Relaxed structures: Cmcm NiB(010) on P21/c ZrO2(110)

9 cells of NiB(010) on 2 of ZrO2(110), with [100] along [1-11]; the film is strained by +2.1% and −2.1% in the plane and +0.4% along its normal. The learned potential PET-MAD placed the film on the substrate, for up to three pairs of terminations. DFT then relaxed up to 6 Å on each side of the interface, with the rest of the substrate held and the rest of the film rigid, and the same atoms of each slab alone.

The interface (54 B, 54 Ni, 80 O and 40 Zr atoms), relaxed in r2SCAN+rVV10:
228
Lattice="4.4875 7.2795 0 -6.1488 7.2795 0 0 0 40.96" pbc="T T F"
O -2.538 4.173 6.51
O -3.368 11.453 6.51
O 0.261 4.269 6.565
O -2.236 7.166 6.64
O 3.083 7.166 6.64
O -0.569 11.549 6.565
O -4.844 7.774 6.846
O 0.474 7.774 6.846
Zr 1.434 2.585 6.884
Zr 0.604 9.865 6.884
Zr -3.781 5.926 7.011
Zr 1.537 5.926 7.011
O -0.243 2.266 8.005
O -1.073 9.546 8.005
Zr -1.214 4.085 8.137
Zr -2.045 11.365 8.137
Zr -1.21 7.501 8.291
Zr 4.108 7.501 8.291
O -3.714 9.987 8.534
O 1.604 9.987 8.534
O 0.057 5.817 8.601
O -0.774 13.097 8.601
O -2.624 5.721 8.717
O 2.694 5.721 8.717
O -2.41 7.93 10.065
O 2.908 7.93 10.065
O -5.063 8.019 10.146
O 0.255 8.019 10.146
O -1.221 3.644 10.235
O -2.052 10.924 10.235
Zr -3.875 6.253 10.376
Zr 1.443 6.253 10.376
Zr -3.778 9.68 10.58
Zr 1.54 9.68 10.58
O 1.437 4.216 10.819
O 0.607 11.495 10.819
O -0.305 5.966 11.548
O -1.136 13.246 11.548
Zr -0.359 0.512 11.857
Zr -1.19 7.791 11.857
Zr -0.304 3.964 12.05
Zr -1.135 11.244 12.05
O -2.964 6.591 12.156
O 2.354 6.591 12.156
O -1.732 2.24 12.317
O 0.927 2.185 12.264
O -2.562 9.519 12.317
O 0.097 9.465 12.264
O -1.591 4.419 13.711
O -2.422 11.699 13.711
O 1.068 4.474 13.764
O 0.237 11.753 13.764
O -1.189 7.347 13.872
O 4.129 7.347 13.872
Zr -3.849 9.974 13.979
Zr 1.469 9.974 13.979
Zr -2.963 6.147 14.171
Zr 2.355 6.147 14.171
O -3.848 7.972 14.48
O 1.47 7.972 14.48
O 0.525 2.43 15.186
O -0.305 9.709 15.186
Zr -0.359 4.255 15.495
Zr -1.19 11.535 15.495
Zr -5.623 7.707 15.688
Zr -0.304 7.707 15.688
O -2.134 3.055 15.794
O -2.964 10.335 15.794
O -4.391 5.928 15.903
O 0.927 5.928 15.903
O -1.732 5.983 15.956
O 3.587 5.983 15.956
O -1.591 8.162 17.349
O 3.727 8.162 17.349
O -4.25 8.217 17.402
O 1.068 8.217 17.402
O -0.358 3.811 17.511
O -1.189 11.09 17.511
Zr -3.018 6.438 17.617
Zr 2.3 6.438 17.617
Zr -2.133 2.611 17.809
Zr -2.964 9.89 17.809
O -3.017 4.436 18.118
O 2.301 4.436 18.118
O -4.817 6.166 18.783
O 0.518 6.175 18.822
Zr -5.675 8.005 19.109
Zr -0.373 8.001 19.113
Zr 0.551 4.161 19.316
Zr -0.294 11.45 19.295
O 3.157 6.825 19.435
O -2.164 6.814 19.467
O -4.374 9.646 19.546
O 0.936 9.672 19.539
O -0.89 2.476 19.606
O -1.738 9.749 19.622
O 1.923 4.584 21.015
O -3.411 4.706 20.986
O -0.716 4.684 20.964
O -1.587 11.941 20.964
O -5.645 7.552 21.097
O -0.393 7.612 21.116
Zr -2.16 2.968 21.28
Zr -3 10.178 21.328
Zr -2.107 6.35 21.531
Zr 3.195 6.344 21.452
O 2.385 8.25 21.784
O -3.012 8.173 21.855
O 0.543 9.927 22.436
O 1.294 2.617 22.579
Zr -0.367 11.72 22.639
Zr 0.437 4.484 22.75
Zr 0.63 7.871 22.817
O 1.725 6.106 22.937
Zr -4.792 7.825 22.896
O -1.446 3.642 23.099
O -2.034 10.607 23.102
O -3.643 6.057 23.155
O -0.772 6.319 23.224
O -1.757 13.632 23.2
Ni -1.769 3.691 25.048
Ni 3.922 7.113 25.09
Ni -1.536 10.568 25.053
Ni -4.24 5.464 25.209
Ni -0.366 6.501 25.186
Ni 0.779 2.319 25.263
Ni 2.256 4.7 25.308
Ni -2.76 8.018 25.341
Ni 1.22 8.73 25.334
B 0.252 4.339 25.64
B 0.67 10.743 25.628
B -1.247 1.813 25.685
B 1.765 6.795 25.731
B -4.776 7.628 25.677
B -0.774 8.491 25.69
B -3.387 9.971 25.732
B -2.282 5.957 25.818
B -1.84 12.44 25.764
B -1.022 5.08 26.603
B 0.037 1.059 26.687
B 1.509 3.528 26.747
B 3.03 6.005 26.662
B -3.569 6.776 26.708
B -2.028 9.27 26.7
B 1.991 10 26.702
B -0.561 11.573 26.674
B 0.461 7.553 26.757
Ni -0.505 3.121 27.296
Ni -3.031 4.707 27.288
Ni 0.977 5.554 27.305
Ni -1.514 7.178 27.338
Ni 2.515 7.98 27.343
Ni -0.03 9.611 27.327
Ni -2.587 11.209 27.319
Ni -1.08 13.653 27.29
Ni -4.098 8.807 27.352
Ni 0.042 1.1 28.809
Ni 1.526 3.54 28.809
Ni -1.019 5.134 28.784
Ni 3.036 5.954 28.788
Ni -3.553 6.752 28.797
Ni 0.48 7.573 28.825
Ni -2.06 9.205 28.804
Ni 1.986 10.006 28.814
Ni -0.57 11.626 28.795
B -0.489 3.128 29.376
B -3.033 4.74 29.375
B 1.006 5.551 29.375
B -1.54 7.166 29.384
B 2.513 7.975 29.392
B -4.084 8.786 29.39
B -0.043 9.603 29.388
B -2.593 11.218 29.383
B -1.094 13.638 29.374
B 0.788 2.317 30.384
B -1.76 3.935 30.384
B 2.284 4.744 30.384
B -4.309 5.552 30.384
B -0.265 6.361 30.384
B 3.779 7.17 30.384
B -2.813 7.979 30.384
B 1.231 8.788 30.384
B -1.317 10.405 30.384
Ni -1.236 1.913 30.951
Ni 0.26 4.339 30.951
Ni -2.288 5.957 30.951
Ni 1.756 6.766 30.951
Ni -4.836 7.574 30.951
Ni -0.792 8.383 30.951
Ni -3.34 10.001 30.951
Ni 0.704 10.81 30.951
Ni -1.845 12.428 30.951
Ni 0.788 2.318 32.442
Ni -1.761 3.936 32.442
Ni 2.283 4.744 32.442
Ni -4.309 5.553 32.442
Ni -0.265 6.362 32.442
Ni 3.779 7.171 32.442
Ni -2.813 7.98 32.442
Ni 1.231 8.789 32.442
Ni -1.317 10.406 32.442
B -1.234 1.916 33.056
B 0.262 4.342 33.056
B -2.287 5.96 33.056
B 1.758 6.769 33.056
B -4.835 7.577 33.056
B -0.791 8.386 33.056
B -3.339 10.004 33.056
B 0.705 10.813 33.056
B -1.843 12.431 33.056
B 0.04 1.106 34.077
B 1.536 3.533 34.077
B -1.012 5.15 34.077
B 3.032 5.959 34.077
B -3.561 6.768 34.077
B 0.483 7.577 34.077
B -2.065 9.195 34.077
B 1.979 10.003 34.077
B -0.569 11.621 34.077
Ni -0.485 3.131 34.498
Ni -3.034 4.748 34.498
Ni 1.01 5.557 34.498
Ni -1.538 7.175 34.498
Ni 2.506 7.984 34.498
Ni -4.086 8.792 34.498
Ni -0.042 9.601 34.498
Ni -2.59 11.219 34.498
Ni -1.094 13.645 34.498

The strained slab of Cmcm NiB(010) alone (54 B and 54 Ni atoms), relaxed in r2SCAN+rVV10:
108
Lattice="4.4875 7.2795 0 -6.1488 7.2795 0 0 0 22.4" pbc="T T F"
Ni 0.809 2.347 6.591
Ni -1.739 3.965 6.591
Ni 2.305 4.774 6.591
Ni -4.287 5.583 6.591
Ni -0.244 6.391 6.591
Ni 3.801 7.2 6.591
Ni -2.792 8.009 6.591
Ni 1.252 8.818 6.591
Ni -1.296 10.436 6.591
B -1.213 1.943 6.981
B 0.283 4.369 6.981
B -2.265 5.987 6.981
B 1.779 6.796 6.981
B -4.814 7.604 6.981
B -0.77 8.413 6.981
B -3.318 10.031 6.981
B 0.726 10.84 6.981
B -1.822 12.458 6.981
B 0.061 1.134 8.013
B 1.557 3.56 8.013
B -0.991 5.178 8.013
B 3.053 5.987 8.013
B -3.54 6.796 8.013
B 0.504 7.605 8.013
B -2.044 9.222 8.013
B 2 10.031 8.013
B -0.548 11.649 8.013
Ni -0.465 3.156 8.635
Ni -3.013 4.774 8.635
Ni 1.031 5.582 8.635
Ni -1.518 7.2 8.635
Ni 2.527 8.009 8.635
Ni -4.066 8.818 8.635
Ni -0.022 9.627 8.635
Ni -2.57 11.244 8.635
Ni -1.074 13.671 8.635
Ni 0.061 1.134 10.115
Ni 1.557 3.56 10.115
Ni -0.991 5.178 10.115
Ni 3.053 5.987 10.115
Ni -3.539 6.796 10.115
Ni 0.505 7.604 10.115
Ni -2.044 9.222 10.115
Ni 2 10.031 10.115
Ni -0.548 11.649 10.115
B -0.465 3.156 10.691
B -3.014 4.773 10.691
B 1.031 5.582 10.691
B -1.518 7.2 10.691
B 2.526 8.009 10.691
B -4.066 8.818 10.691
B -0.022 9.626 10.691
B -2.57 11.244 10.691
B -1.074 13.671 10.691
B 0.809 2.347 11.697
B -1.739 3.965 11.697
B 2.305 4.774 11.697
B -4.287 5.582 11.697
B -0.243 6.391 11.697
B 3.801 7.2 11.697
B -2.792 8.009 11.697
B 1.252 8.818 11.697
B -1.296 10.435 11.697
Ni -1.214 1.943 12.263
Ni 0.281 4.369 12.263
Ni -2.267 5.987 12.263
Ni 1.777 6.796 12.263
Ni -4.815 7.604 12.263
Ni -0.771 8.413 12.263
Ni -3.319 10.031 12.263
Ni 0.725 10.84 12.263
Ni -1.823 12.457 12.263
Ni 0.809 2.348 13.754
Ni -1.74 3.966 13.754
Ni 2.305 4.774 13.754
Ni -4.288 5.583 13.754
Ni -0.244 6.392 13.754
Ni 3.801 7.201 13.754
Ni -2.792 8.01 13.754
Ni 1.252 8.819 13.754
Ni -1.296 10.436 13.754
B -1.213 1.946 14.368
B 0.283 4.372 14.368
B -2.265 5.99 14.368
B 1.779 6.799 14.368
B -4.814 7.607 14.368
B -0.769 8.416 14.368
B -3.318 10.034 14.368
B 0.726 10.843 14.368
B -1.822 12.46 14.368
B 0.061 1.136 15.389
B 1.557 3.563 15.389
B -0.991 5.18 15.389
B 3.053 5.989 15.389
B -3.539 6.798 15.389
B 0.505 7.607 15.389
B -2.044 9.225 15.389
B 2.001 10.033 15.389
B -0.548 11.651 15.389
Ni -0.464 3.161 15.81
Ni -3.012 4.778 15.81
Ni 1.032 5.587 15.81
Ni -1.517 7.205 15.81
Ni 2.527 8.014 15.81
Ni -4.065 8.822 15.81
Ni -0.021 9.631 15.81
Ni -2.569 11.249 15.81
Ni -1.073 13.675 15.81
